Relaxed surfaces of La2CuSiI (P63/mmc)

Miller indices refer to the conventional cell with roughly a = 4.2 Å, c = 17.2 Å. A slab's termination, or an adsorbate's site, needn't be the most stable one. Unless it was free, the lattice is the bulk crystal's, which may come from another functional.

A (0001) slab (2 Cu, 2 I, 4 La and 2 Si atoms, net moment 1.1 μB), relaxed in r2SCAN with the first 4 atoms held:
10
Lattice="4.2012 0 0 -2.1006 3.6384 0 0 0 30.821" pbc="T T F"
Cu 0 0 12.221
Si 2.101 1.213 12.221
La 0 2.426 14.198
I 0 0 16.623
I 0 0 7.97
La 0 2.426 10.174
La 2.101 1.213 19.027
Si 0 2.426 20.917
Cu 0 0 21.082
La 2.101 1.213 23.027

A (10-14) slab (8 Cu, 8 I, 16 La and 8 Si atoms), relaxed in r2SCAN:
40
Lattice="4.2012 0 0 0 22.8419 0 0 0 25.9223" pbc="T T F"
La 2.101 4.082 8.141
Si 0 2.103 8.264
I 0 6.987 8.334
I 0 18.403 8.528
La 0 21.821 8.654
Cu 2.101 1.222 8.988
La 0 14.767 9.015
Cu 2.101 12.758 9.138
La 2.101 9.61 9.461
Si 0 11.848 9.835
Si 2.101 22.437 10.798
La 2.101 19.32 11.138
La 0 1.884 11.267
I 2.101 4.567 11.344
I 2.101 15.929 11.404
Cu 0 10.256 11.633
Cu 0 21.611 11.653
La 0 7.178 11.966
La 2.101 12.561 12.028
Si 2.101 9.463 12.52
Si 0 19.993 13.403
La 0 16.894 13.892
La 2.101 22.278 13.956
Cu 2.101 7.845 14.269
Cu 2.101 19.2 14.288
I 0 13.527 14.515
I 0 2.048 14.577
La 2.101 4.73 14.655
La 0 10.136 14.784
Si 0 7.019 15.125
Si 2.101 17.606 16.085
La 0 19.844 16.461
Cu 0 16.696 16.783
Cu 0 5.391 16.934
La 2.101 14.686 16.904
La 2.101 7.634 17.269
I 2.101 11.052 17.394
I 2.101 22.467 17.587
Si 2.101 4.511 17.658
La 0 2.531 17.78

A (10-12) slab (8 Cu, 8 I, 16 La and 8 Si atoms), relaxed in r2SCAN:
40
Lattice="4.2012 0 0 0 19.0499 0 0 0 29.8212" pbc="T T F"
La 0 12.885 7.954
Cu 2.101 10.984 8.533
Si 0 10.318 9.427
I 0 5.331 9.48
I 2.101 15.045 9.624
La 2.101 8.107 9.74
La 2.101 2.547 10.106
Si 0 0.674 10.747
La 2.101 11.82 11.241
Cu 0 9.42 11.607
Cu 2.101 0.032 11.687
La 0 16.788 11.869
Si 2.101 8.963 12.672
La 0 6.644 12.956
I 2.101 3.936 13.06
I 0 13.604 13.185
La 0 1.286 13.682
Si 2.101 17.954 13.83
La 0 10.387 14.512
Cu 2.101 8.055 14.885
Cu 0 17.534 14.936
La 2.101 15.203 15.309
Si 0 7.636 15.991
La 2.101 5.253 16.141
I 2.101 11.987 16.635
I 0 2.604 16.763
La 2.101 18.945 16.865
Si 0 16.626 17.149
La 2.101 8.803 17.951
Cu 0 6.51 18.135
Cu 2.101 16.169 18.214
La 0 13.77 18.581
Si 2.101 5.869 19.076
La 0 3.995 19.715
La 0 17.483 20.081
I 0 10.545 20.198
I 2.101 1.21 20.341
Si 2.101 15.273 20.395
Cu 0 14.606 21.288
La 2.101 12.706 21.867

A (11-22) slab (10 Cu, 10 I, 20 La and 10 Si atoms), relaxed in r2SCAN:
50
Lattice="7.2768 0 0 0 18.0996 0 0 0 26.7741" pbc="T T F"
La 2.523 2.579 7.957
Si 4.826 4.348 8.34
Cu 7.173 4.197 8.449
La 2.399 6.067 8.761
I 3.644 17.692 9.013
I 7.248 8.637 9.086
La 5.994 1.888 9.934
La 4.848 11.156 9.94
Si 1.23 3.829 10.41
Cu 3.64 3.839 10.416
Si 2.431 12.855 10.38
Cu 0.075 12.892 10.521
La 6.05 5.8 10.794
La 4.746 14.707 10.805
I 3.626 8.155 11.143
I 0.014 17.1 11.191
La 2.442 1.334 11.837
La 1.194 10.42 11.852
Cu 0.009 3.317 12.379
Si 4.882 3.348 12.385
Cu 3.621 12.367 12.438
Si 6.014 12.364 12.438
La 2.458 5.316 12.867
La 1.205 14.32 12.899
I 0 7.587 13.387
I 3.638 16.637 13.388
La 6.072 0.855 13.875
La 4.819 9.858 13.907
Si 1.263 2.81 14.337
Cu 3.657 2.808 14.336
Si 2.396 11.826 14.389
Cu 7.269 11.858 14.397
La 6.083 4.755 14.923
La 4.835 13.84 14.937
I 3.651 7.019 15.631
I 7.263 16.174 15.583
La 2.531 0.467 15.97
La 1.228 9.375 15.98
Cu 7.201 2.283 16.254
Si 4.844 2.32 16.394
Cu 3.637 11.336 16.359
Si 6.047 11.345 16.365
La 2.428 4.018 16.834
La 1.283 13.286 16.84
I 0.028 6.537 17.688
I 3.632 15.582 17.761
La 4.877 9.107 18.013
Cu 0.104 10.978 18.326
Si 2.451 10.825 18.434
La 4.753 12.595 18.818

A (0001) slab (4 Cu, 4 I, 8 La and 4 Si atoms), relaxed in r2SCAN:
20
Lattice="4.2012 0 0 0 7.2768 0 0 0 33.2453" pbc="T T F"
I 0 0.067 7.931
La 0 2.438 10.246
La 2.101 6.041 10.199
Si 2.101 1.204 12.177
Si 0 4.858 12.236
Cu 2.101 3.636 12.269
Cu 0 7.275 12.263
La 0 2.417 14.195
La 2.101 6.074 14.2
I 0 0.001 16.634
I 2.101 3.638 16.611
La 0 4.841 19.046
La 2.101 1.221 19.05
Cu 0 0.003 20.976
Cu 2.101 3.64 20.983
Si 2.101 6.057 21.009
Si 0 2.435 21.069
La 2.101 1.199 22.999
La 0 4.876 23.045
I 2.101 3.571 25.312

A (10-15) slab (10 Cu, 10 I, 20 La and 10 Si atoms, net moment 0.7 μB), relaxed in r2SCAN with the first 19 atoms held:
50
Lattice="4.2012 0 0 2.1006 25.3158 0 0 0 28.7128" pbc="T T F"
Cu 4.201 9.182 12.459
La 4.201 6.064 12.725
Si 2.101 21.405 12.88
La 2.101 11.429 13.036
I 2.101 14.858 13.091
La 2.101 18.287 13.147
Si 2.101 8.311 13.302
La 4.201 23.651 13.458
Cu 4.201 20.533 13.724
I 4.201 0.893 14.356
Cu 2.101 6.568 14.989
La 2.101 3.45 15.255
Si 4.201 18.79 15.411
La 4.201 8.814 15.566
I 4.201 12.243 15.622
La 4.201 15.672 15.677
Si 4.201 5.696 15.832
La 2.101 21.036 15.988
Cu 2.101 17.919 16.254
Si 4.201 1.477 8.155
La 2.101 23.629 8.222
La 2.101 3.462 8.389
Cu 2.101 0.55 8.795
I 4.201 6.258 8.973
La 2.101 8.746 10.255
Cu 2.101 11.954 10.271
Si 4.201 24.066 10.399
La 4.201 13.973 10.52
I 4.201 17.546 10.458
La 4.201 20.939 10.559
Si 4.201 10.921 10.782
La 4.201 0.976 11.101
Cu 2.101 23.156 11.213
I 2.101 3.586 11.735
I 4.201 23.52 16.961
Cu 4.201 3.936 17.496
La 4.201 0.82 17.603
Si 2.101 16.171 17.927
La 2.101 6.222 18.166
I 2.101 9.625 18.186
La 2.101 13.12 18.206
Si 2.101 3.076 18.361
Cu 4.201 15.139 18.444
La 4.201 18.347 18.451
I 2.101 20.814 19.734
Cu 2.101 1.208 19.924
La 4.201 23.586 20.291
Si 4.201 0.238 20.526
La 4.201 3.393 20.518
I 4.201 6.64 20.795

A (10-15) slab (10 Cu, 10 I, 20 La and 10 Si atoms, net moment 1.3 μB), relaxed in r2SCAN with the first 18 atoms held:
50
Lattice="4.2012 0 0 2.1006 25.3158 0 0 0 27.6586" pbc="T T F"
La 2.101 11.429 11.56
I 2.101 14.858 11.615
La 2.101 18.287 11.671
Si 2.101 8.311 11.826
La 4.201 23.651 11.982
Cu 4.201 20.533 12.248
I 4.201 0.893 12.88
Cu 2.101 6.568 13.513
La 2.101 3.45 13.779
Si 4.201 18.79 13.935
La 4.201 8.814 14.09
I 4.201 12.243 14.146
La 4.201 15.672 14.201
Si 4.201 5.696 14.356
La 2.101 21.036 14.512
Cu 2.101 17.919 14.778
I 4.201 23.594 15.411
Cu 4.201 3.953 16.043
I 4.201 6.394 7.791
La 2.101 8.767 8.744
Cu 2.101 11.977 8.806
La 4.201 13.99 9.04
I 4.201 17.593 8.959
Si 4.201 24.159 9.08
La 4.201 20.977 9.218
Si 4.201 10.946 9.329
La 4.201 0.816 9.411
Cu 2.101 23.184 9.722
I 2.101 3.479 10.218
Cu 4.201 9.186 11.009
La 4.201 6.04 11.219
Si 2.101 21.393 11.389
La 4.201 0.867 16.15
Si 2.101 16.178 16.456
La 2.101 13.006 16.635
La 2.101 6.214 16.692
I 2.101 9.576 16.714
Si 2.101 3.1 16.886
La 4.201 18.407 17.075
Cu 4.201 15.269 17.222
I 2.101 20.924 18.179
Cu 2.101 1.274 18.474
La 4.201 23.649 18.789
Si 4.201 13.555 18.907
La 4.201 3.474 19.041
Si 4.201 0.303 19.072
La 4.201 10.525 19.243
I 4.201 6.865 19.386
Cu 2.101 12.531 19.432
La 2.101 15.704 19.475

A (10-16) slab (10 Cu, 10 I, 20 La and 10 Si atoms, net moment 1.5 μB), relaxed in r2SCAN with the first 16 atoms held:
50
Lattice="4.2012 0 0 0 28.0448 0 0 0 27.0601" pbc="T T F"
Si 0 15.841 12.007
La 0 18.97 12.024
I 2.101 8.358 12.388
I 0 22.38 12.388
Si 0 0.875 12.769
La 0 25.79 12.752
La 2.101 3.06 13.546
La 0 10.824 13.514
Cu 0 13.953 13.53
Cu 2.101 27.976 13.53
Si 2.101 13.009 14.291
La 2.101 16.138 14.308
I 0 5.526 14.672
I 2.101 19.548 14.672
La 2.101 22.958 15.036
Si 2.101 26.087 15.053
I 0 0.352 7.74
La 0 3.562 8.295
Si 0 6.71 8.585
La 2.101 8.638 9.043
La 0 16.526 9.024
Cu 2.101 5.681 9.089
Cu 0 19.717 9.306
Si 2.101 18.635 9.726
La 2.101 21.7 9.738
I 0 11.281 9.863
I 2.101 25.195 10.078
La 2.101 0.537 10.398
Si 2.101 3.679 10.473
La 2.101 13.662 11.196
Cu 0 2.751 11.252
Cu 2.101 16.798 11.303
La 0 5.843 11.43
La 2.101 8.033 15.626
Cu 2.101 11.141 15.809
Cu 0 25.139 15.79
La 0 0.247 15.86
Si 0 10.168 16.531
La 0 13.284 16.641
I 2.101 2.697 17.085
I 0 16.644 17.057
La 0 20.184 17.321
Si 0 23.237 17.299
Cu 2.101 22.165 17.733
Cu 0 8.225 17.952
La 0 5.287 18.057
La 2.101 25.354 18.077
Si 2.101 7.239 18.502
La 2.101 10.393 18.744
I 0 27.631 19.244

A (10-13) slab (8 Cu, 8 I, 16 La and 8 Si atoms, net moment 0.5 μB), relaxed in r2SCAN with the first 17 atoms held:
40
Lattice="4.2012 0 0 2.1006 20.7144 0 0 0 27.2361" pbc="T T F"
Cu 2.101 13.139 11.685
La 4.201 15.459 11.696
Si 4.201 2.463 12.201
La 2.101 4.782 12.212
I 4.201 7.481 12.458
La 2.101 10.181 12.705
Si 4.201 12.5 12.716
Cu 2.101 1.824 13.231
La 2.101 20.219 13.22
I 2.101 16.88 14.005
Cu 4.201 11.222 14.778
La 2.101 13.541 14.789
Si 2.101 0.545 15.293
La 4.201 2.865 15.304
I 2.101 5.564 15.551
La 4.201 8.264 15.797
Si 2.101 10.583 15.808
I 2.101 20.683 7.794
La 2.101 17.346 8.59
Cu 4.201 15.317 8.881
La 4.201 6.614 9.133
I 2.101 9.46 9.068
Si 2.101 4.626 9.279
Si 2.101 14.441 9.641
La 4.201 12.186 9.662
La 2.101 1.506 10.013
Cu 4.201 3.835 10.161
I 4.201 18.832 10.874
La 4.201 18.223 16.239
Cu 2.101 20.63 16.278
I 4.201 14.85 17.237
Cu 2.101 9.215 17.856
La 4.201 11.501 17.907
La 2.101 0.87 18.323
Si 2.101 19.343 18.283
Si 4.201 8.431 18.736
I 4.201 3.592 18.938
La 2.101 6.437 18.869
Cu 4.201 18.52 19.068
La 2.101 16.561 19.391

A (10-16) slab (10 Cu, 10 I, 20 La and 10 Si atoms, net moment 0.4 μB), relaxed in r2SCAN with the first 20 atoms held:
50
Lattice="4.2012 0 0 0 28.0448 0 0 0 26.6957" pbc="T T F"
La 0 5.16 11.23
Cu 0 8.289 11.246
Cu 2.101 22.311 11.246
La 2.101 25.44 11.262
Si 2.101 7.345 12.007
La 2.101 10.474 12.024
I 2.101 13.884 12.388
I 0 27.906 12.388
La 2.101 17.294 12.752
Si 2.101 20.423 12.769
La 2.101 2.328 13.514
Cu 2.101 5.457 13.53
Cu 0 19.479 13.53
La 0 22.608 13.546
Si 0 4.513 14.291
La 0 7.642 14.308
I 0 11.052 14.672
I 2.101 25.074 14.672
La 0 14.462 15.036
Si 0 17.591 15.053
I 2.101 19.875 7.748
I 0 5.797 7.827
La 2.101 23.091 8.245
Si 2.101 26.265 8.44
La 0 0.146 8.95
La 2.101 8.072 8.983
Cu 0 25.223 8.983
Cu 2.101 11.269 9.321
La 0 13.251 9.724
Si 0 10.199 9.759
I 2.101 2.707 9.986
I 0 16.708 10.073
La 0 20.089 10.402
Si 0 23.234 10.446
La 0 27.577 15.638
Cu 0 2.645 15.813
Cu 2.101 16.645 15.766
La 2.101 19.782 15.85
Si 2.101 1.673 16.539
La 2.101 4.79 16.645
I 2.101 8.157 17.044
I 0 22.175 17.191
La 2.101 11.745 17.311
Si 2.101 14.808 17.336
Cu 0 13.726 17.749
La 0 16.907 18.046
La 2.101 24.838 18.045
Cu 2.101 27.774 17.962
Si 0 26.784 18.51
La 0 1.901 18.747

A (11-23) slab (12 Cu, 12 I, 24 La and 12 Si atoms, net moment 0.2 μB), relaxed in r2SCAN with the first 23 atoms held:
60
Lattice="7.2768 0 0 3.6384 18.6992 0 0 0 27.8501" pbc="T T F"
La 2.426 0.867 11.775
I 3.638 7.58 11.947
La 4.851 14.293 12.119
Si 4.851 2.728 12.442
Cu 7.277 2.728 12.442
La 8.49 9.862 12.764
I 7.277 16.575 12.936
La 2.426 4.589 13.108
Cu 3.638 11.724 13.431
Si 6.064 11.724 13.431
La 6.064 0.159 13.753
I 7.277 6.872 13.925
La 8.49 13.585 14.097
Si 1.213 2.02 14.419
Cu 3.638 2.02 14.419
La 4.851 9.154 14.742
I 3.638 15.867 14.914
La 6.064 3.881 15.086
Si 2.426 11.016 15.408
Cu 7.277 11.016 15.408
La 6.064 18.15 15.731
I 3.638 6.164 15.903
La 4.851 12.877 16.075
La 2.521 2.521 7.94
I 3.513 9.108 7.905
Si 4.84 4.183 8.55
Cu 7.185 4.074 8.641
I 7.254 18.133 8.735
La 8.485 11.414 8.897
La 2.52 5.995 9.135
Si 6.091 13.121 9.499
Cu 3.734 13.134 9.631
I 7.276 8.35 9.845
La 6.003 1.582 9.861
La 8.395 14.926 10.116
Si 1.234 3.464 10.5
Cu 3.633 3.466 10.538
La 4.859 10.547 10.742
I 3.637 17.296 10.837
La 6.057 5.344 11.163
Cu 7.274 12.426 11.504
Si 9.676 12.421 11.473
Cu 7.269 1.315 16.333
Si 4.873 1.304 16.362
La 8.508 8.398 16.699
La 2.354 3.191 17.013
I 7.275 15.157 17.015
Cu 3.647 10.301 17.306
Si 6.062 10.316 17.34
La 9.798 17.503 17.709
La 8.57 12.185 17.986
Cu 3.542 0.71 18.239
I 7.23 5.358 18.181
Si 1.195 0.612 18.334
La 4.824 7.888 18.659
La 6.124 2.236 18.942
I 3.661 14.35 19.116
Cu 7.385 9.709 19.217
Si 2.445 9.578 19.306
La 4.763 11.269 19.895

A (10-16) slab (10 Cu, 10 I, 20 La and 10 Si atoms), relaxed in r2SCAN with the first 18 atoms held:
50
Lattice="4.2012 0 0 0 28.0448 0 0 0 27.0926" pbc="T T F"
La 0 14.462 11.627
Si 0 17.591 11.643
Cu 0 2.625 12.404
Cu 2.101 16.647 12.404
La 2.101 19.776 12.421
La 0 27.54 12.388
Si 2.101 1.681 13.166
La 2.101 4.81 13.182
I 2.101 8.22 13.546
I 0 22.242 13.546
La 2.101 11.63 13.911
Si 2.101 14.759 13.927
Cu 0 13.815 14.688
La 0 16.944 14.705
La 2.101 24.708 14.672
Cu 2.101 27.837 14.688
Si 0 26.893 15.45
La 0 1.978 15.466
La 0 5.303 7.927
Cu 0 8.441 8.26
La 2.101 10.416 8.631
Si 2.101 7.373 8.703
I 2.101 14.032 8.858
I 0 0.036 8.975
La 2.101 17.368 9.432
Si 2.101 20.547 9.577
La 2.101 2.325 10.08
Cu 0 19.515 10.125
La 0 22.483 10.063
Cu 2.101 5.493 10.207
Si 0 4.513 10.879
La 0 7.693 11.007
I 2.101 25.043 11.143
I 0 11.114 11.236
I 0 5.326 15.857
I 2.101 19.441 15.949
La 0 8.746 16.085
Si 0 11.926 16.214
Cu 2.101 10.946 16.885
La 2.101 14.114 17.013
La 0 22.001 17.029
Cu 0 24.969 16.968
Si 2.101 23.937 17.515
La 2.101 27.116 17.661
I 0 16.403 18.117
I 2.101 2.407 18.235
Si 2.101 9.066 18.39
La 2.101 6.024 18.462
Cu 0 7.999 18.833
La 0 11.137 19.165
